Relaxed surfaces of Y3Sc2Ga3O12 (Ia-3d)

Miller indices refer to the conventional cell with roughly a = 12.5 Å. A slab's termination, or an adsorbate's site, needn't be the most stable one. Unless it was free, the lattice is the bulk crystal's, which may come from another functional.

A (210) slab (48 Ga, 192 O, 32 Sc and 48 Y atoms), relaxed in r2SCAN with the first 130 atoms held:
320
Lattice="12.4824 0 0 0 27.9114 0 0 0 26.2681" pbc="T T F"
O 1.19 9.781 11.037
O 5.051 23.737 11.037
O 8.171 0.497 11.096
O 3.473 3.978 11.112
O 10.552 14.453 11.096
O 2.769 17.934 11.112
Ga 0 8.373 11.151
Y 6.241 8.373 11.151
Y 0 22.329 11.151
Ga 6.241 22.329 11.151
O 8.63 7.885 11.301
O 10.093 21.841 11.301
O 5.51 6.131 11.361
O 7.432 10.411 11.352
O 0.732 20.086 11.361
O 11.292 24.367 11.352
O 12.13 4.183 11.727
O 0.732 6.76 11.676
O 6.593 18.139 11.727
O 5.51 20.716 11.676
Y 1.56 2.791 11.849
Ga 4.681 2.791 11.849
Y 7.801 2.791 11.849
Ga 10.922 2.791 11.849
Y 3.121 6.28 11.849
Ga 9.362 6.28 11.849
Sc 3.121 9.769 11.849
Sc 9.362 9.769 11.849
Y 3.121 13.258 11.849
Ga 9.362 13.258 11.849
Ga 1.56 16.747 11.849
Y 4.681 16.747 11.849
Ga 7.801 16.747 11.849
Y 10.922 16.747 11.849
Y 3.121 20.236 11.849
Ga 9.362 20.236 11.849
Sc 3.121 23.725 11.849
Sc 9.362 23.725 11.849
Y 3.121 27.214 11.849
Ga 9.362 27.214 11.849
O 12.13 1.399 11.971
O 5.51 12.778 12.023
O 6.593 15.355 11.971
O 0.732 26.733 12.023
O 11.292 9.127 12.346
O 0.732 13.407 12.337
O 7.432 23.083 12.346
O 5.51 27.363 12.337
O 10.093 11.653 12.398
O 8.63 25.609 12.398
Y 0 11.165 12.547
Ga 6.241 11.165 12.547
Ga 0 25.12 12.547
Y 6.241 25.12 12.547
O 3.473 1.604 12.587
O 8.171 5.085 12.603
O 2.769 15.56 12.587
O 10.552 19.041 12.603
O 5.051 9.757 12.661
O 1.19 23.712 12.661
O 5.889 3.529 13.036
O 2.389 11.338 13.027
O 0.352 17.484 13.036
O 3.852 25.294 13.027
O 9.714 2.913 13.241
O 1.93 4.771 13.232
Sc 0 5.582 13.245
Sc 6.241 5.582 13.245
O 2.769 8.251 13.248
O 9.01 16.869 13.241
O 4.311 18.726 13.232
Sc 0 19.538 13.245
Sc 6.241 19.538 13.245
O 3.473 22.207 13.248
O 10.552 6.394 13.257
O 8.171 20.35 13.257
O 6.593 7.636 13.454
O 8.63 13.782 13.462
O 12.13 21.592 13.454
O 10.093 27.738 13.462
O 7.432 1.408 13.828
O 11.292 15.364 13.828
Y 0 0 13.942
Ga 6.241 0 13.942
O 4.311 6.079 13.887
O 9.01 9.56 13.903
Ga 0 13.956 13.942
Y 6.241 13.956 13.942
O 1.93 20.035 13.887
O 9.714 23.516 13.903
O 1.19 2.038 14.143
O 3.852 13.467 14.092
O 5.051 15.993 14.143
O 2.389 27.423 14.092
O 6.973 11.713 14.152
O 11.751 25.669 14.152
O 0.352 9.765 14.518
O 11.751 12.343 14.467
O 5.889 23.721 14.518
O 6.973 26.298 14.467
Sc 3.121 1.396 14.64
Sc 9.362 1.396 14.64
Ga 3.121 4.885 14.64
Y 9.362 4.885 14.64
Ga 1.56 8.373 14.64
Y 4.681 8.373 14.64
Ga 7.801 8.373 14.64
Y 10.922 8.373 14.64
Ga 3.121 11.862 14.64
Y 9.362 11.862 14.64
Sc 3.121 15.351 14.64
Sc 9.362 15.351 14.64
Ga 3.121 18.84 14.64
Y 9.362 18.84 14.64
Y 1.56 22.329 14.64
Ga 4.681 22.329 14.64
Y 7.801 22.329 14.64
Ga 10.922 22.329 14.64
Ga 3.121 25.818 14.64
Y 9.362 25.818 14.64
O 11.751 4.404 14.814
O 0.352 6.982 14.762
O 6.973 18.36 14.814
O 5.889 20.937 14.762
O 5.051 0.754 15.137
O 6.973 5.034 15.129
O 1.19 14.709 15.137
O 11.751 18.99 15.129
O 3.852 3.279 15.189
O 2.389 17.235 15.189
O 4.417 7.58 7.634
O 1.824 21.536 7.634
O 9.074 5.999 7.843
Sc 0.129 8.66 7.82
O 3.303 11.484 7.838
O 9.65 19.955 7.843
Sc 6.112 22.616 7.82
O 2.938 25.44 7.838
Sc 6.157 8.421 7.872
O 8.005 9.255 7.853
O 12.159 10.482 7.948
Sc 0.084 22.376 7.872
O 10.719 23.211 7.853
O 6.565 24.438 7.948
O 8.535 2.662 7.975
O 10.188 16.618 7.975
O 3.822 2.286 8.324
O 11.425 4.259 8.309
O 2.419 16.242 8.324
O 7.299 18.215 8.309
O 1.878 8.874 8.395
O 9.6 12.426 8.377
O 4.363 22.829 8.395
O 9.124 26.382 8.377
Y 6.416 2.675 8.491
Y 12.308 16.631 8.491
O 6.949 0.592 8.653
Ga 12.22 2.737 8.738
O 5.086 4.623 8.656
O 11.774 14.547 8.653
Ga 6.503 16.693 8.738
O 1.155 18.579 8.656
O 11.615 1.111 8.778
Sc 9.341 4.336 8.818
O 7.108 15.066 8.778
Sc 9.383 18.292 8.818
Ga 3.192 7.659 8.922
Ga 3.049 21.615 8.922
Y 9.205 0.746 8.967
Y 9.163 7.706 9.003
Ga 4.613 11.253 9.028
Ga 10.882 11.325 9.039
O 6.012 12.41 9.026
Y 9.518 14.702 8.967
Y 9.561 21.661 9.003
Ga 1.629 25.208 9.028
Ga 7.842 25.281 9.039
O 0.229 26.366 9.026
Sc 3.22 4.154 9.089
Y 7.866 11.145 9.111
Y 1.654 11.176 9.096
Sc 3.021 18.11 9.089
Y 4.587 25.132 9.096
Y 10.858 25.101 9.111
Ga 3.278 0.864 9.187
Ga 2.963 14.82 9.187
O 6.875 7.2 9.29
O 5.698 9.732 9.276
O 11.849 21.155 9.29
O 0.543 23.687 9.276
O 2.335 6.016 9.413
O 11.856 7.788 9.413
O 3.906 19.972 9.413
O 6.868 21.744 9.413
O 1.22 3.441 9.573
O 5.022 17.396 9.573
Ga 6.228 5.531 9.745
Ga 0.013 19.487 9.745
O 1.936 13.482 9.797
O 4.305 27.438 9.797
Y 12.389 5.52 9.863
O 9.815 10.024 9.868
Y 6.334 19.476 9.863
O 8.909 23.98 9.868
O 7.465 4.194 9.956
O 11.259 18.15 9.956
O 10.193 5.774 10.327
O 12.132 11.91 10.287
Sc 6.298 13.885 10.332
O 8.531 19.729 10.327
O 6.592 25.866 10.287
Sc 12.426 27.841 10.332
O 1.937 0.812 10.414
Sc 12.433 13.937 10.391
O 4.304 14.768 10.414
Sc 6.291 27.892 10.391
O 9.748 2.712 10.464
O 8.154 13.151 10.521
O 8.976 16.667 10.464
O 10.57 27.107 10.521
O 3.481 11.316 10.57
O 2.76 25.272 10.57
O 5.856 2.051 10.682
O 3.742 8.125 10.68
O 0.385 16.007 10.682
O 2.499 22.08 10.68
Ga 0.063 2.813 15.393
Y 6.223 2.819 15.388
O 4.266 10.655 15.427
Y 0.018 16.775 15.388
Ga 6.178 16.769 15.393
O 1.975 24.611 15.427
O 9.023 7.177 15.475
O 9.701 21.132 15.475
O 11.265 1.499 15.592
O 7.459 15.455 15.592
O 8.594 2.996 15.787
O 6.691 9.176 15.849
O 10.129 16.952 15.787
O 12.033 23.132 15.849
O 1.848 11.947 15.996
O 9.683 13.818 16.014
O 4.394 25.903 15.996
O 9.04 27.774 16.014
O 2.713 8.526 16.058
O 10.489 10.281 16.118
Sc 6.161 11.242 16.063
Sc 12.419 11.218 16.137
O 3.529 22.482 16.058
O 8.234 24.237 16.118
Sc 0.08 25.198 16.063
Sc 6.305 25.173 16.137
O 5.79 13.271 16.182
O 0.452 27.227 16.182
O 2.478 5.445 16.298
O 3.764 19.401 16.298
O 5.04 7.098 16.542
O 1.202 21.053 16.542
Y 0.152 5.568 16.639
Y 6.089 19.524 16.639
Ga 6.149 5.604 16.742
Ga 0.092 19.559 16.742
O 8.143 11.707 16.841
O 10.58 25.662 16.841
O 2.878 1.245 16.854
O 0.818 3.479 16.937
O 3.363 15.2 16.854
O 5.423 17.435 16.937
O 11.237 7.548 17.087
O 7.487 21.504 17.087
Y 3.082 3.431 17.236
Y 1.487 13.819 17.19
Y 3.159 17.387 17.236
Y 4.754 27.775 17.19
Ga 7.801 0.391 17.266
O 6.419 1.555 17.254
O 5.122 4.22 17.327
O 10.017 4.871 17.292
Ga 9.079 10.229 17.254
Ga 10.922 14.347 17.266
O 12.304 15.511 17.254
O 1.119 18.176 17.327
O 8.707 18.827 17.292
Ga 9.645 24.185 17.254
Y 11.082 0.084 17.361
Ga 9.393 3.16 17.405
Sc 3.144 7.184 17.424
O 11.977 12.8 17.446
Y 7.642 14.04 17.361
Ga 9.331 17.115 17.405
Sc 3.097 21.139 17.424
O 6.747 26.756 17.446
Sc 9.203 6.912 17.459
Y 3.285 10.541 17.549
Sc 9.52 20.868 17.459
Y 2.956 24.497 17.549
Ga 4.629 13.892 17.622
Ga 1.612 27.848 17.622
O 0.779 10.025 17.719
O 5.463 23.981 17.719
Ga 0.206 8.379 17.82
O 5.503 10.612 17.832
Ga 6.035 22.335 17.82
O 0.739 24.568 17.832
O 7.331 6.451 17.878
O 11.393 20.407 17.878
Y 6.124 8.545 17.974
Y 0.118 22.501 17.974
O 9.333 1.519 18.144
O 3.276 12.751 18.124
O 9.391 15.474 18.144
O 2.965 26.707 18.124
O 1.195 6.916 18.161
O 8.584 8.811 18.173
O 5.047 20.872 18.161
O 10.14 22.767 18.173
O 0.23 0.543 18.584
O 3.946 8.548 18.556
O 6.012 14.499 18.584
O 2.295 22.504 18.556

A (211) slab (36 Ga, 144 O, 24 Sc and 36 Y atoms), relaxed in r2SCAN with the first 120 atoms held:
240
Lattice="10.8101 0 0 0 17.6527 0 0 0 31.1246" pbc="T T F"
O 8.102 10.709 11.907
O 2.697 15.771 11.907
Sc 1.802 0 12.109
Sc 7.207 0 12.109
Ga 9.909 2.207 12.109
Ga 4.504 6.62 12.109
Sc 1.802 8.826 12.109
Sc 7.207 8.826 12.109
Ga 9.909 11.033 12.109
Ga 4.504 15.446 12.109
O 0.906 1.882 12.311
O 6.311 6.944 12.311
O 5.467 9.942 12.443
O 0.062 16.537 12.443
Ga 6.306 3.31 12.746
Ga 0.901 5.516 12.746
Y 6.306 12.136 12.746
Y 0.901 14.343 12.746
O 0.062 9.674 12.908
O 5.467 16.805 12.908
O 4.499 3.297 13.128
O 9.904 5.529 13.128
O 2.27 12.473 13.236
O 7.675 14.006 13.236
O 10.342 12.392 13.283
O 4.937 14.087 13.283
O 6.718 1.614 13.351
O 1.313 7.213 13.351
O 1.863 4.145 13.523
O 7.268 4.682 13.523
O 2.697 9.593 13.84
O 8.102 16.887 13.84
O 9.497 2.531 13.88
O 4.092 6.295 13.88
Y 4.504 1.103 14.02
Y 9.909 7.723 14.02
Ga 4.504 9.93 14.02
Ga 9.909 16.549 14.02
O 2.291 0.268 14.127
O 7.696 8.558 14.127
O 4.937 11.626 14.61
O 10.342 14.853 14.61
Y 0.901 2.207 14.657
Sc 3.603 4.413 14.657
Sc 9.008 4.413 14.657
Y 6.306 6.62 14.657
Y 0.901 11.033 14.657
O 7.675 11.626 14.704
Sc 3.603 13.24 14.657
Sc 9.008 13.24 14.657
O 2.27 14.853 14.704
Y 6.306 15.446 14.657
O 10.321 0.268 15.186
O 4.916 8.558 15.186
Y 8.108 1.103 15.294
Y 2.703 7.723 15.294
Ga 8.108 9.93 15.294
Ga 2.703 16.549 15.294
O 3.115 2.531 15.434
O 8.52 6.295 15.434
O 9.915 9.593 15.474
O 4.51 16.887 15.474
O 10.748 4.145 15.791
O 5.343 4.682 15.791
O 5.894 1.614 15.963
O 0.489 7.213 15.963
O 2.27 12.392 16.031
O 7.675 14.087 16.031
O 10.342 12.473 16.078
O 4.937 14.006 16.078
O 8.113 3.297 16.186
O 2.708 5.529 16.186
O 1.74 9.674 16.406
O 7.145 16.805 16.406
Ga 6.306 3.31 16.568
Ga 0.901 5.516 16.568
Y 6.306 12.136 16.568
Y 0.901 14.343 16.568
O 7.145 9.942 16.87
O 1.74 16.537 16.87
O 0.895 1.882 17.003
O 6.3 6.944 17.003
Sc 0 0 17.205
Sc 5.405 0 17.205
Ga 2.703 2.207 17.205
Ga 8.108 6.62 17.205
Sc 0 8.826 17.205
Sc 5.405 8.826 17.205
Ga 2.703 11.033 17.205
Ga 8.108 15.446 17.205
O 4.51 10.709 17.407
O 9.915 15.771 17.407
O 9.07 1.116 17.539
O 3.665 7.71 17.539
Y 9.909 3.31 17.842
Y 4.504 5.516 17.842
Ga 9.909 12.136 17.842
Ga 4.504 14.343 17.842
O 3.665 0.848 18.004
O 9.07 7.979 18.004
O 8.102 12.124 18.224
O 2.697 14.356 18.224
O 5.873 3.647 18.332
O 0.468 5.179 18.332
O 3.135 3.566 18.379
O 8.54 5.261 18.379
O 10.321 10.44 18.447
O 4.916 16.039 18.447
O 5.467 12.971 18.619
O 0.062 13.508 18.619
O 6.3 0.766 18.936
O 0.895 8.06 18.936
O 2.291 11.357 18.976
O 7.696 15.122 18.976
Ga 8.108 1.103 19.116
Ga 2.703 7.723 19.116
Y 8.108 9.93 19.116
Y 2.703 16.549 19.116
O 5.894 9.095 19.223
O 0.489 17.384 19.223
O 1.023 12.077 8.082
Ga 2.815 12.056 8.077
O 6.428 14.402 8.082
Ga 8.22 14.423 8.077
O 3.122 10.316 8.412
O 9.078 12.914 8.379
O 3.673 13.565 8.379
O 8.527 16.163 8.412
O 9.886 2.43 8.717
O 4.481 6.396 8.717
Ga 0.752 1.554 8.961
Ga 6.157 7.272 8.961
O 9.548 9.285 9.036
O 6.03 11.266 8.971
O 0.625 15.213 8.971
O 4.143 17.194 9.036
Y 0.835 10.164 9.203
Y 6.24 16.315 9.203
Sc 5.482 13.132 9.434
Sc 0.077 13.347 9.434
O 4.439 2.827 9.51
O 1.58 3.092 9.499
O 6.985 5.735 9.499
O 9.844 5.999 9.51
Y 8.131 11.098 9.522
Y 2.726 15.382 9.522
Sc 10.682 4.233 9.663
Sc 5.277 4.593 9.663
Y 7.98 2.271 9.812
Y 2.575 6.556 9.812
Ga 4.484 1.064 9.999
Ga 9.889 7.763 9.999
O 1.032 0.104 10.054
O 6.437 8.722 10.054
O 6.386 0.74 10.201
O 0.981 8.087 10.201
Y 4.593 10.032 10.156
Y 9.998 16.447 10.156
O 10.349 11.501 10.391
O 4.944 14.978 10.391
O 7.199 12.994 10.669
O 1.794 13.485 10.669
O 6.688 3.673 10.969
O 1.283 5.154 10.969
O 2.263 10.455 10.964
O 7.668 16.024 10.964
O 9.376 3.639 11.058
O 3.971 5.187 11.058
O 4.515 12.113 11.056
O 9.92 14.366 11.056
O 8.939 0.907 11.203
O 3.534 7.919 11.203
Y 2.736 3.251 11.487
Y 8.141 5.576 11.487
Ga 2.737 12.158 11.514
Ga 8.142 14.321 11.514
O 3.545 1.105 11.627
O 8.95 7.721 11.627
O 0.421 2.783 19.738
O 8.48 2.796 19.704
O 3.075 6.031 19.704
O 5.826 6.044 19.738
Y 4.442 2.26 19.819
Sc 1.819 4.321 19.801
Sc 7.224 4.505 19.801
Y 9.847 6.567 19.819
Y 4.562 11.062 19.83
Sc 7.218 13.212 19.763
Sc 1.813 13.267 19.763
Y 9.967 15.417 19.83
O 3.17 9.06 20.273
O 8.575 17.419 20.273
Ga 0.853 1.08 20.444
Ga 6.258 7.746 20.444
Y 0.977 9.997 20.463
O 6.753 11.338 20.541
O 1.348 15.141 20.541
Y 6.382 16.483 20.463
O 2.693 0.758 20.578
O 8.098 8.068 20.578
O 3.557 12.921 20.83
O 8.962 13.558 20.83
O 3.236 3.684 21.051
O 8.641 5.143 21.051
O 9.547 10.471 21.116
O 4.142 16.008 21.116
O 0.873 12.118 21.171
O 6.278 14.361 21.171
O 5.947 3.672 21.28
O 0.542 5.155 21.28
Y 9.772 3.311 21.495
Y 4.367 5.516 21.495
O 5.266 0.977 21.71
O 10.671 7.85 21.71
Ga 9.941 12.24 21.77
Ga 4.536 14.239 21.77
O 10.627 1.266 21.909
O 5.222 7.56 21.909
Ga 6.537 2.172 22.106
Ga 1.132 6.654 22.106
Sc 3.612 8.877 22.247
Sc 8.897 8.962 22.205
O 4.625 10.628 22.178
O 10.03 15.851 22.178
Sc 3.492 17.517 22.205
Sc 9.017 17.602 22.247
O 1.969 9.97 22.506
Ga 6.431 11.09 22.469
Ga 1.026 15.39 22.469
O 7.374 16.509 22.506
O 8.194 1.994 22.633
O 2.789 6.832 22.633
Y 2.59 12.177 22.83
Y 7.995 14.302 22.83
O 7.391 9.662 23.049
O 1.986 16.818 23.049
O 6.738 12.65 23.294
O 1.333 13.829 23.294
O 9.496 12.788 23.407
O 4.091 13.691 23.407

A (100) slab (24 Ga, 96 O, 16 Sc and 24 Y atoms), relaxed in r2SCAN with the first 60 atoms held:
160
Lattice="12.4824 0 0 0 12.4824 0 0 0 27.7824" pbc="T T F"
O 11.751 1.93 11.979
O 0.732 4.311 11.979
O 6.973 8.171 11.979
O 5.51 10.552 11.979
Sc 0 0 12.331
Sc 6.241 0 12.331
Ga 3.121 1.56 12.331
Y 9.362 1.56 12.331
Y 3.121 4.681 12.331
Ga 9.362 4.681 12.331
Sc 0 6.241 12.331
Sc 6.241 6.241 12.331
Ga 3.121 7.801 12.331
Y 9.362 7.801 12.331
Y 3.121 10.922 12.331
Ga 9.362 10.922 12.331
O 6.973 1.93 12.683
O 5.51 4.311 12.683
O 11.751 8.171 12.683
O 0.732 10.552 12.683
O 4.311 0.352 13.062
O 8.171 5.889 13.062
O 1.93 6.593 13.062
O 10.552 12.13 13.062
O 2.389 2.769 13.521
O 10.093 3.473 13.521
O 3.852 9.01 13.521
O 8.63 9.714 13.521
Y 0 3.121 13.891
Ga 6.241 3.121 13.891
Ga 0 9.362 13.891
Y 6.241 9.362 13.891
O 0.352 0.732 14.261
O 12.13 5.51 14.261
O 5.889 6.973 14.261
O 6.593 11.751 14.261
O 9.01 1.19 14.72
O 3.473 5.051 14.72
O 9.714 7.432 14.72
O 2.769 11.292 14.72
O 5.051 2.389 15.1
O 7.432 3.852 15.1
O 1.19 8.63 15.1
O 11.292 10.093 15.1
Ga 1.56 0 15.451
Y 4.681 0 15.451
Ga 7.801 0 15.451
Y 10.922 0 15.451
Sc 3.121 3.121 15.451
Sc 9.362 3.121 15.451
Y 1.56 6.241 15.451
Ga 4.681 6.241 15.451
Y 7.801 6.241 15.451
Ga 10.922 6.241 15.451
Sc 3.121 9.362 15.451
Sc 9.362 9.362 15.451
O 11.292 2.389 15.803
O 1.19 3.852 15.803
O 7.432 8.63 15.803
O 5.051 10.093 15.803
Y 0 3.121 7.933
Y 6.241 9.362 7.933
O 12.112 0.946 8.015
O 0.37 5.295 8.015
O 6.611 7.188 8.015
O 5.871 11.536 8.015
O 3.372 1.132 8.547
O 9.11 5.109 8.547
O 2.869 7.373 8.547
O 9.613 11.35 8.547
O 7.508 2.237 8.94
O 4.974 4.004 8.94
O 11.215 8.478 8.94
O 1.267 10.246 8.94
Ga 10.915 0.056 9.116
Ga 1.567 6.185 9.116
Ga 7.808 6.297 9.116
Ga 4.674 12.426 9.116
Y 7.779 0.051 9.304
Sc 3.314 3.065 9.314
Sc 9.168 3.176 9.314
Y 4.703 6.19 9.304
Y 10.945 6.292 9.304
Sc 2.927 9.306 9.314
Sc 9.555 9.418 9.314
Y 1.538 12.431 9.304
O 1.255 2.547 9.54
O 11.227 3.694 9.54
O 4.986 8.788 9.54
O 7.497 9.936 9.54
O 9.739 1.238 9.95
O 2.743 5.004 9.95
O 8.984 7.479 9.95
O 3.498 11.245 9.95
O 5.834 0.667 10.391
O 6.648 5.574 10.391
O 0.407 6.908 10.391
O 12.075 11.815 10.391
Y 6.241 3.121 10.59
Y 0 9.362 10.59
Ga 0 3.121 10.805
Ga 6.241 9.362 10.805
O 3.896 2.746 11.172
O 8.587 3.495 11.172
O 2.345 8.987 11.172
O 10.137 9.736 11.172
O 1.923 0.373 11.578
O 10.56 5.868 11.578
O 4.319 6.614 11.578
O 8.164 12.109 11.578
O 2.877 1.116 16.221
O 9.606 5.126 16.221
O 3.364 7.357 16.221
O 9.118 11.367 16.221
O 6.528 0.558 16.645
O 5.955 5.683 16.645
O 12.196 6.799 16.645
O 0.286 11.924 16.645
Y 6.241 3.121 16.976
Y 0 9.362 16.976
Ga 0 3.121 17.091
Ga 6.241 9.362 17.091
O 8.582 2.717 17.389
O 3.9 3.524 17.389
O 10.141 8.958 17.389
O 2.341 9.765 17.389
O 1.007 2.043 18.152
O 11.476 4.199 18.152
O 5.235 8.284 18.152
O 7.248 10.44 18.152
O 10.502 0.626 18.446
O 1.981 5.615 18.446
O 8.222 6.867 18.446
O 4.261 11.857 18.446
Sc 0.073 0.268 18.525
Sc 12.409 5.973 18.525
Sc 6.168 6.509 18.525
Sc 6.314 12.214 18.525
Y 3.259 1.533 18.603
Y 9.223 4.708 18.603
Y 2.982 7.774 18.603
Y 9.501 10.95 18.603
O 5.776 1.72 18.775
O 6.706 4.521 18.775
O 0.465 7.961 18.775
O 12.017 10.762 18.775
Ga 8.91 1.598 18.907
Ga 3.572 4.643 18.907
Ga 9.813 7.839 18.907
Ga 2.669 10.884 18.907
O 8.098 0.036 19.398
O 4.384 6.205 19.398
O 10.625 6.277 19.398
O 1.857 12.446 19.398
Ga 6.241 3.121 19.878
Ga 0 9.362 19.878
O 8.231 2.92 20.079
O 4.251 3.321 20.079
O 10.492 9.161 20.079
O 1.99 9.562 20.079
